Relaxed structures: P63/mmc ScTe(10-10) on Fm-3m Cu(110)

2 cells of ScTe(10-10) on 13 of Cu(110), with [1-210] along [3-32]; the film is strained by +3.2% and +0.4% in the plane and −1.6% along its normal. The learned potential PET-MAD placed the film on the substrate, for up to three pairs of terminations. DFT then relaxed up to 6 Å on each side of the interface, with the rest of the substrate held and the rest of the film rigid, and the same atoms of each slab alone.

The interface (130 Cu, 32 Sc and 32 Te atoms), relaxed in r2SCAN+rVV10:
194
Lattice="-7.5718 3.5694 0 -2.5239 -14.2775 0 0 0 40.32" pbc="T T F"
Cu -3.782 -12.495 6.849
Cu -8.83 -8.925 6.849
Cu -6.306 -8.925 6.849
Cu -3.782 -8.925 6.849
Cu -8.83 -5.356 6.849
Cu -6.306 -5.356 6.849
Cu -3.782 -5.356 6.849
Cu -1.258 -5.356 6.849
Cu -6.306 -1.787 6.849
Cu -3.782 -1.787 6.849
Cu -1.258 -1.787 6.849
Cu -6.306 1.783 6.849
Cu -3.782 1.783 6.849
Cu -7.568 -10.71 7.984
Cu -5.044 -10.71 7.984
Cu -2.52 -10.71 7.984
Cu -7.568 -7.14 7.984
Cu -5.044 -7.141 7.984
Cu -2.52 -7.141 7.984
Cu -7.568 -3.571 7.984
Cu -5.044 -3.571 7.984
Cu -2.52 -3.571 7.984
Cu -7.568 -0.002 7.984
Cu -5.044 -0.002 7.984
Cu -2.52 -0.002 7.984
Cu -7.568 3.568 7.984
Cu -6.305 -12.493 9.281
Cu -3.781 -12.493 9.281
Cu -8.829 -8.923 9.281
Cu -6.305 -8.923 9.281
Cu -3.781 -8.923 9.281
Cu -8.829 -5.354 9.281
Cu -6.305 -5.354 9.281
Cu -3.781 -5.354 9.281
Cu -1.257 -5.354 9.281
Cu -6.305 -1.784 9.281
Cu -3.781 -1.784 9.281
Cu -1.257 -1.785 9.281
Cu -6.305 1.785 9.281
Cu -7.57 -10.708 10.516
Cu -5.047 -10.708 10.516
Cu -2.523 -10.708 10.516
Cu -7.57 -7.139 10.516
Cu -5.047 -7.139 10.516
Cu -2.523 -7.139 10.516
Cu -7.57 -3.57 10.516
Cu -5.046 -3.57 10.516
Cu -2.523 -3.57 10.516
Cu -7.57 0 10.516
Cu -5.046 0 10.516
Cu -2.523 0 10.516
Cu -7.57 3.569 10.516
Cu -3.786 -12.493 11.755
Cu -8.834 -8.923 11.755
Cu -6.31 -8.924 11.755
Cu -3.786 -8.924 11.755
Cu -8.834 -5.354 11.755
Cu -6.31 -5.354 11.755
Cu -3.786 -5.354 11.755
Cu -1.262 -5.354 11.755
Cu -6.31 -1.785 11.755
Cu -3.786 -1.785 11.755
Cu -1.262 -1.785 11.755
Cu -6.31 1.785 11.755
Cu -3.786 1.785 11.755
Cu -2.531 -14.26 13.002
Cu -7.579 -10.687 12.993
Cu -5.064 -10.686 13.032
Cu -2.54 -10.686 13.026
Cu -7.578 -7.118 13.024
Cu -5.044 -7.132 13.027
Cu -2.529 -7.146 13.027
Cu -7.567 -3.59 13.024
Cu -5.034 -3.591 13.026
Cu -2.51 -3.591 13.032
Cu -7.566 -0.022 12.993
Cu -5.042 -0.018 13.002
Cu -2.525 0 13.013
Cu -6.311 1.785 14.229
Cu -6.32 -12.479 14.259
Cu -3.805 -12.442 14.275
Cu -8.848 -8.868 14.258
Cu -6.33 -8.878 14.28
Cu -3.806 -8.915 14.3
Cu -6.3 -5.361 14.287
Cu -3.768 -5.363 14.3
Cu -1.244 -5.4 14.279
Cu -8.847 -5.347 14.287
Cu -6.298 -1.84 14.258
Cu -3.769 -1.836 14.274
Cu -1.255 -1.798 14.259
Cu -2.534 -14.229 15.45
Cu -7.588 -10.674 15.432
Cu -7.559 -0.034 15.431
Cu -5.041 -0.049 15.45
Cu -2.526 0 15.467
Cu -5.089 -10.659 15.56
Cu -2.525 -10.662 15.555
Cu -2.536 -7.162 15.556
Cu -7.559 -7.07 15.563
Cu -5.04 -7.115 15.556
Cu -7.588 -3.639 15.563
Cu -5.051 -3.616 15.555
Cu -2.487 -3.619 15.56
Cu -6.396 -1.889 16.749
Cu -1.268 -1.762 16.732
Cu -6.312 1.784 16.677
Cu -3.784 1.762 16.733
Cu -3.804 -12.404 16.809
Cu -6.275 -8.851 16.828
Cu -8.753 -8.82 16.75
Cu -1.301 -5.427 16.828
Cu -3.772 -1.874 16.808
Cu -3.767 -8.917 16.866
Cu -8.835 -5.366 16.906
Cu -3.809 -5.36 16.866
Cu -6.313 -5.342 16.906
Cu -7.485 -10.692 17.802
Cu -9.95 -10.486 17.834
Cu -5.198 -0.224 17.834
Cu -7.664 -0.016 17.801
Cu -2.526 0 17.882
Cu -2.502 -10.753 18.09
Cu -5.019 -10.64 18.086
Cu -2.54 -7.156 18.058
Cu -7.535 -7.118 18.125
Cu -5.036 -7.122 18.058
Cu -7.613 -3.59 18.125
Cu -2.558 -3.638 18.086
Cu -5.075 -3.524 18.09
Te -0.744 -1.331 19.473
Te -4.309 1.329 19.474
Sc -3.938 -12.673 19.928
Sc -3.639 -1.605 19.929
Sc -8.297 -10.604 20.262
Sc -6.852 -0.106 20.261
Te -8.926 -7.854 20.574
Te -6.223 -2.855 20.574
Te -5.239 -10.038 20.753
Te -2.34 -4.241 20.753
Sc -2.787 -9.636 22.22
Sc -6.497 -7.918 22.165
Sc -4.791 -4.644 22.22
Sc -8.653 -2.793 22.165
Te -2.526 0 22.263
Te -6.314 1.784 22.427
Sc -9.863 -9.851 23.094
Sc -5.285 -0.858 23.095
Sc -6.078 -11.685 23.211
Te -7.575 -5.355 23.238
Sc -1.502 -2.594 23.211
Te -3.789 -7.14 23.263
Te -7.872 -1.331 24.449
Te -3.475 -11.182 24.455
Te -7.278 -9.378 24.451
Te -4.104 -3.098 24.454
Sc -4.608 -8.769 25.595
Sc -8.394 -6.984 25.595
Sc -2.97 -5.511 25.594
Sc -6.756 -3.726 25.594
Te -0.633 -0.893 25.648
Te -4.419 0.892 25.648
Te -1.897 -8.03 26.749
Te -5.683 -6.246 26.749
Sc -4.231 -12.649 26.803
Sc -8.017 -10.864 26.803
Sc -3.347 -1.63 26.801
Sc -7.133 0.154 26.801
Te -5.368 -10.247 27.869
Te -9.154 -8.462 27.869
Te -2.213 -4.03 27.868
Te -5.999 -2.246 27.868
Sc -2.784 -9.763 29.127
Sc -6.569 -7.978 29.127
Sc -4.797 -4.517 29.128
Sc -8.583 -2.732 29.128
Te -2.529 0.003 29.266
Te -6.315 1.787 29.266
Te -3.791 -7.142 29.991
Te -7.577 -5.357 29.991
Sc -6.061 -11.645 30.14
Sc -9.847 -9.86 30.14
Sc -1.524 -2.628 30.135
Sc -5.31 -0.844 30.135
Te -3.527 -11.28 31.621
Te -7.313 -9.495 31.621
Te -4.055 -2.995 31.616
Te -7.841 -1.21 31.616
Sc -3.055 -5.664 32.247
Sc -6.841 -3.879 32.247
Sc -4.531 -8.607 32.256
Sc -8.316 -6.823 32.256
Te -1.897 -8.028 33.581
Te -5.683 -6.244 33.581

The strained slab of P63/mmc ScTe(10-10) alone (32 Sc and 32 Te atoms), relaxed in r2SCAN+rVV10:
64
Lattice="-7.5718 3.5694 0 -2.5239 -14.2775 0 0 0 28" pbc="T T F"
Te -0.636 -0.891 6.594
Te -4.422 0.893 6.594
Sc -4.316 -12.802 7.908
Sc -8.101 -11.018 7.909
Sc -3.266 -1.473 7.908
Sc -7.052 0.313 7.906
Te -5.32 -10.133 8.546
Te -9.107 -8.35 8.545
Te -2.261 -4.143 8.544
Te -6.048 -2.358 8.545
Sc -2.805 -9.802 10.021
Sc -6.595 -8.018 10.02
Sc -4.774 -4.474 10.019
Sc -8.563 -2.691 10.02
Te -2.527 0 10.182
Te -6.314 1.783 10.182
Sc -6.08 -11.669 11.045
Sc -9.863 -9.885 11.046
Te -3.791 -7.139 10.959
Te -7.576 -5.354 10.959
Sc -1.503 -2.609 11.046
Sc -5.285 -0.825 11.046
Te -3.486 -11.181 12.309
Te -7.271 -9.395 12.31
Te -4.094 -3.099 12.309
Te -7.879 -1.314 12.307
Sc -4.609 -8.769 13.407
Sc -8.394 -6.984 13.407
Sc -2.97 -5.511 13.406
Sc -6.756 -3.726 13.406
Te -0.633 -0.893 13.46
Te -4.419 0.891 13.46
Sc -4.231 -12.649 14.615
Sc -8.017 -10.864 14.615
Te -1.897 -8.03 14.561
Te -5.683 -6.246 14.561
Sc -3.347 -1.631 14.613
Sc -7.133 0.154 14.613
Te -5.368 -10.247 15.681
Te -9.154 -8.463 15.681
Te -2.213 -4.031 15.68
Te -5.999 -2.246 15.68
Sc -2.784 -9.763 16.939
Sc -6.57 -7.979 16.939
Sc -4.797 -4.517 16.94
Sc -8.583 -2.732 16.94
Te -2.529 0.002 17.078
Te -6.315 1.787 17.078
Te -3.791 -7.142 17.802
Te -7.577 -5.357 17.802
Sc -1.524 -2.628 17.947
Sc -5.31 -0.844 17.947
Sc -6.061 -11.645 17.952
Sc -9.847 -9.86 17.952
Te -3.527 -11.28 19.433
Te -7.313 -9.495 19.433
Te -4.056 -2.995 19.428
Te -7.841 -1.21 19.428
Sc -4.531 -8.608 20.068
Sc -8.317 -6.823 20.068
Sc -3.055 -5.664 20.059
Sc -6.841 -3.879 20.059
Te -1.897 -8.029 21.393
Te -5.683 -6.244 21.393
